Relaxed crystal structures

AgAsS (Pnma), relaxed in r2SCAN:
{"group": "Pnma", "cell": {"a": 12.029, "b": 3.863, "c": 6.048}, "sites": [["Ag", "4c", 0.1651, 0.25, 0.066], ["As", "4c", 0.0105, 0.25, 0.3648], ["S", "4c", 0.3431, 0.25, 0.2902]]}
